Relaxed structures: Fm-3m Pt(100) on P-421c Pd4S(110)

10 cells of Pt(100) on 2 of Pd4S(110), with [011] along [001]; the film is strained by +4.4% and +0.6% in the plane and −4.3% along its normal. The learned potential PET-MAD placed the film on the substrate, for up to three pairs of terminations. DFT then relaxed up to 6 Å on each side of the interface, with the rest of the substrate held and the rest of the film rigid, and the same atoms of each slab alone.

The interface (Pd64Pt60S16), relaxed in r2SCAN+rVV10:
140
Lattice="5.5993 0 0 0 14.5257 0 0 0 38.4" pbc="T T F"
Pd 1.875 1.464 7.103
Pd 4.67 2.163 7.103
Pd 1.875 8.727 7.103
Pd 4.67 9.425 7.103
S 0.028 0.013 7.423
S 2.823 3.621 7.426
S 0.028 7.275 7.423
S 2.823 10.884 7.426
Pd 4.616 5.175 7.714
Pd 1.818 5.726 7.72
Pd 4.616 12.438 7.714
Pd 1.818 12.988 7.72
Pd 3.698 0.371 8.926
Pd 0.9 3.263 8.919
Pd 3.698 7.634 8.926
Pd 0.9 10.526 8.919
Pd 3.705 3.235 9.549
Pd 3.705 10.498 9.549
Pd 0.899 0.399 9.55
Pd 0.899 7.662 9.55
Pd 1.94 5.16 10.596
Pd 4.741 5.733 10.596
Pd 1.94 12.422 10.596
Pd 4.741 12.995 10.596
S 2.792 0.013 11.042
S 5.597 3.621 11.039
S 2.792 7.275 11.042
S 5.597 10.884 11.039
Pd 4.706 1.502 11.472
Pd 1.909 2.132 11.472
Pd 4.706 8.764 11.472
Pd 1.909 9.395 11.472
Pd 3.682 4.069 12.543
Pd 0.882 6.826 12.543
Pd 3.682 11.332 12.543
Pd 0.882 14.088 12.543
Pd 0.882 4.069 13.158
Pd 3.682 6.826 13.158
Pd 0.882 11.332 13.158
Pd 3.682 14.088 13.158
Pd 1.918 1.508 14.229
Pd 4.717 2.123 14.229
Pd 1.918 8.771 14.229
Pd 4.717 9.386 14.229
S 0 0 14.666
S 2.8 3.631 14.666
S 0 7.263 14.666
S 2.8 10.894 14.666
Pd 4.717 5.14 15.103
Pd 1.918 5.754 15.103
Pd 4.717 12.403 15.103
Pd 1.918 13.017 15.103
Pd 3.732 0.43 16.153
Pd 0.932 3.198 16.156
Pd 3.624 7.707 16.257
Pd 0.824 10.449 16.259
Pd 0.938 0.419 16.733
Pd 3.735 3.209 16.736
Pd 0.817 7.751 16.866
Pd 3.615 10.404 16.867
Pd 4.75 5.763 17.762
Pd 1.951 12.393 17.762
Pd 2.027 5.061 17.997
Pd 4.833 13.091 18
S 0.023 3.777 18.151
S 2.836 14.373 18.151
S 2.585 7.379 18.332
S 5.383 10.767 18.334
Pd 5 1.643 18.577
Pd 2.201 1.974 18.577
Pd 4.563 8.726 19.054
Pd 1.762 9.415 19.061
Pd 0.791 6.64 19.9
Pd 3.592 11.503 19.896
Pd 3.584 6.346 20.11
Pd 0.787 11.799 20.109
Pd 0.854 0.099 20.184
Pd 3.631 0.118 20.244
Pd 0.834 3.503 20.238
Pd 3.656 3.524 20.175
Pt 2.241 1.836 21.9
Pt 5.041 1.79 21.9
Pt 2.192 7.745 21.941
Pt 5.007 7.768 21.889
Pt 2.208 10.374 21.888
Pt 4.992 10.398 21.939
Pt 2.223 4.918 22
Pt 5.044 4.992 21.97
Pt 2.244 13.15 21.97
Pt 5.022 13.223 22
Pt 0.854 0.336 23.754
Pt 3.639 0.33 23.764
Pt 0.84 3.289 23.767
Pt 3.654 3.283 23.756
Pt 0.829 6.234 23.894
Pt 3.63 6.232 23.893
Pt 0.816 9.072 23.868
Pt 3.616 9.071 23.868
Pt 0.83 11.91 23.893
Pt 3.629 11.908 23.894
Pt 2.247 1.802 25.672
Pt 5.047 1.813 25.672
Pt 2.242 4.68 25.703
Pt 5.039 4.691 25.702
Pt 2.233 7.625 25.75
Pt 5.032 10.517 25.75
Pt 2.239 13.451 25.701
Pt 5.041 13.462 25.702
Pt 5.032 7.624 25.753
Pt 2.232 10.518 25.753
Pt 0.839 0.355 27.586
Pt 3.638 0.355 27.586
Pt 0.839 3.261 27.586
Pt 3.638 3.261 27.586
Pt 0.839 6.166 27.586
Pt 3.638 6.166 27.586
Pt 0.839 9.071 27.586
Pt 3.638 9.071 27.586
Pt 0.839 11.976 27.586
Pt 3.638 11.976 27.586
Pt 2.24 1.808 29.465
Pt 5.04 1.808 29.465
Pt 2.24 4.713 29.465
Pt 5.04 4.713 29.465
Pt 2.24 7.619 29.465
Pt 5.04 7.619 29.465
Pt 2.24 10.524 29.465
Pt 5.04 10.524 29.465
Pt 2.24 13.429 29.465
Pt 5.04 13.429 29.465
Pt 0.842 0.358 31.297
Pt 3.642 0.358 31.297
Pt 0.842 3.263 31.297
Pt 3.642 3.263 31.297
Pt 0.842 6.168 31.297
Pt 3.642 6.168 31.297
Pt 0.842 9.073 31.297
Pt 3.642 9.073 31.297
Pt 0.842 11.978 31.297
Pt 3.642 11.978 31.297

The strained slab of Fm-3m Pt(100) alone (Pt60), relaxed in r2SCAN+rVV10:
60
Lattice="5.5993 0 0 0 14.5257 0 0 0 22.4" pbc="T T F"
Pt 2.254 1.803 6.57
Pt 5.054 1.803 6.57
Pt 2.254 4.707 6.57
Pt 5.054 4.707 6.57
Pt 2.254 7.613 6.569
Pt 5.054 7.614 6.569
Pt 2.254 10.517 6.569
Pt 5.054 10.517 6.569
Pt 2.254 13.423 6.57
Pt 5.054 13.423 6.57
Pt 0.854 0.349 8.404
Pt 3.653 0.349 8.404
Pt 0.854 3.255 8.404
Pt 3.653 3.255 8.404
Pt 0.854 6.16 8.403
Pt 3.653 6.16 8.403
Pt 0.854 9.065 8.404
Pt 3.653 9.065 8.404
Pt 0.854 11.97 8.403
Pt 3.653 11.97 8.403
Pt 2.252 1.802 10.268
Pt 5.052 1.802 10.268
Pt 2.252 4.707 10.268
Pt 5.052 4.707 10.268
Pt 2.252 7.612 10.268
Pt 5.052 7.612 10.268
Pt 2.252 10.517 10.268
Pt 5.052 10.517 10.268
Pt 2.252 13.422 10.268
Pt 5.052 13.422 10.268
Pt 0.852 0.349 12.14
Pt 3.652 0.349 12.14
Pt 0.852 3.254 12.14
Pt 3.652 3.254 12.14
Pt 0.852 6.159 12.14
Pt 3.652 6.159 12.14
Pt 0.852 9.064 12.14
Pt 3.652 9.064 12.14
Pt 0.852 11.969 12.14
Pt 3.652 11.969 12.14
Pt 2.254 1.802 14.019
Pt 5.054 1.802 14.019
Pt 2.254 4.707 14.019
Pt 5.054 4.707 14.019
Pt 2.254 7.612 14.019
Pt 5.054 7.612 14.019
Pt 2.254 10.517 14.019
Pt 5.054 10.517 14.019
Pt 2.254 13.422 14.019
Pt 5.054 13.422 14.019
Pt 0.856 0.351 15.851
Pt 3.656 0.351 15.851
Pt 0.856 3.256 15.851
Pt 3.656 3.256 15.851
Pt 0.856 6.161 15.851
Pt 3.656 6.161 15.851
Pt 0.856 9.066 15.851
Pt 3.656 9.066 15.851
Pt 0.856 11.972 15.851
Pt 3.656 11.972 15.851

The interface (Pd64Pt60S16), relaxed in r2SCAN+rVV10:
140
Lattice="5.5993 0 0 0 14.5257 0 0 0 38.4" pbc="T T F"
Pd 3.903 0.835 7.075
Pd 1.112 2.796 7.066
Pd 3.903 8.098 7.075
Pd 1.112 10.058 7.066
Pd 1.028 0.218 7.44
Pd 3.834 3.418 7.427
Pd 1.028 7.481 7.44
Pd 3.834 10.681 7.427
Pd 1.924 5.017 8.413
Pd 4.72 5.873 8.416
Pd 1.924 12.279 8.413
Pd 4.72 13.136 8.416
S 5.597 3.783 8.788
S 2.792 7.109 8.798
S 5.597 11.046 8.788
S 2.792 14.372 8.798
Pd 5.264 1.641 9.427
Pd 2.468 1.995 9.425
Pd 5.264 8.904 9.427
Pd 2.468 9.258 9.425
Pd 3.774 4.197 10.438
Pd 0.98 6.699 10.434
Pd 3.774 11.46 10.438
Pd 0.98 13.962 10.434
Pd 0.968 3.928 10.939
Pd 3.774 6.967 10.943
Pd 0.968 11.191 10.939
Pd 3.774 14.23 10.943
Pd 1.918 1.508 12.075
Pd 4.717 2.123 12.075
Pd 1.918 8.771 12.075
Pd 4.717 9.386 12.075
S 0 0 12.513
S 2.8 3.631 12.513
S 0 7.263 12.513
S 2.8 10.894 12.513
Pd 4.717 5.14 12.95
Pd 1.918 5.754 12.95
Pd 4.717 12.403 12.95
Pd 1.918 13.017 12.95
Pd 3.682 0.437 14.021
Pd 0.882 3.194 14.021
Pd 3.682 7.7 14.021
Pd 0.882 10.457 14.021
Pd 0.882 0.437 14.636
Pd 3.682 3.194 14.636
Pd 0.882 7.7 14.636
Pd 3.682 10.457 14.636
Pd 1.89 5.138 15.705
Pd 4.69 5.754 15.706
Pd 1.909 12.404 15.674
Pd 4.709 13.014 15.674
S 2.807 0.003 16.119
S 5.595 3.644 16.098
S 2.796 7.247 16.098
S 0.007 10.887 16.119
Pd 4.739 1.575 16.631
Pd 1.95 2.113 16.615
Pd 4.749 8.775 16.615
Pd 1.938 9.314 16.632
Pd 3.666 11.314 17.566
Pd 0.866 14.1 17.568
Pd 3.645 4.113 17.658
Pd 0.846 6.774 17.661
Pd 0.895 11.254 18.235
Pd 3.692 14.16 18.234
Pd 0.772 3.993 18.27
Pd 3.572 6.891 18.271
Pd 1.812 1.489 19.463
Pd 4.612 9.396 19.463
S 2.693 3.59 19.624
S 5.49 7.293 19.626
S 5.549 0.002 19.687
Pd 4.596 2.189 19.692
Pd 1.795 8.693 19.691
S 2.75 10.88 19.687
Pd 4.649 12.261 19.999
Pd 1.851 13.151 20.002
Pd 4.571 5.256 20.224
Pd 1.772 5.622 20.225
Pt 0.299 0.913 21.854
Pt 3.102 0.906 21.904
Pt 0.309 3.73 21.947
Pt 3.073 3.717 21.888
Pt 3.108 7.145 21.947
Pt 0.274 7.156 21.888
Pt 0.303 9.965 21.905
Pt 3.099 9.959 21.854
Pt 0.371 12.66 22.231
Pt 3.171 12.735 22.232
Pt 1.674 5.432 23.706
Pt 4.474 5.439 23.706
Pt 1.683 2.484 23.863
Pt 4.485 2.497 23.855
Pt 1.686 8.374 23.856
Pt 4.483 8.387 23.865
Pt 1.731 11.174 23.986
Pt 4.517 11.182 23.97
Pt 1.717 14.214 23.97
Pt 4.531 14.222 23.985
Pt 0.297 4.028 25.7
Pt 3.097 4.025 25.716
Pt 0.297 6.844 25.716
Pt 3.096 6.841 25.7
Pt 0.308 1.128 25.805
Pt 3.109 1.136 25.796
Pt 0.309 9.734 25.796
Pt 3.108 9.742 25.806
Pt 0.323 12.69 25.791
Pt 3.123 12.706 25.791
Pt 1.713 2.53 27.633
Pt 4.513 2.53 27.633
Pt 1.713 5.435 27.633
Pt 4.513 5.435 27.633
Pt 1.713 8.34 27.633
Pt 4.513 8.34 27.633
Pt 1.713 11.245 27.633
Pt 4.513 11.245 27.633
Pt 1.713 14.15 27.633
Pt 4.513 14.15 27.633
Pt 0.315 1.077 29.512
Pt 3.115 1.077 29.512
Pt 0.315 3.982 29.512
Pt 3.115 3.982 29.512
Pt 0.315 6.888 29.512
Pt 3.115 6.888 29.512
Pt 0.315 9.793 29.512
Pt 3.115 9.793 29.512
Pt 0.315 12.698 29.512
Pt 3.115 12.698 29.512
Pt 1.717 2.532 31.344
Pt 4.516 2.532 31.344
Pt 1.717 5.437 31.344
Pt 4.516 5.437 31.344
Pt 1.717 8.342 31.344
Pt 4.516 8.342 31.344
Pt 1.717 11.247 31.344
Pt 4.516 11.247 31.344
Pt 1.717 14.152 31.344
Pt 4.516 14.152 31.344
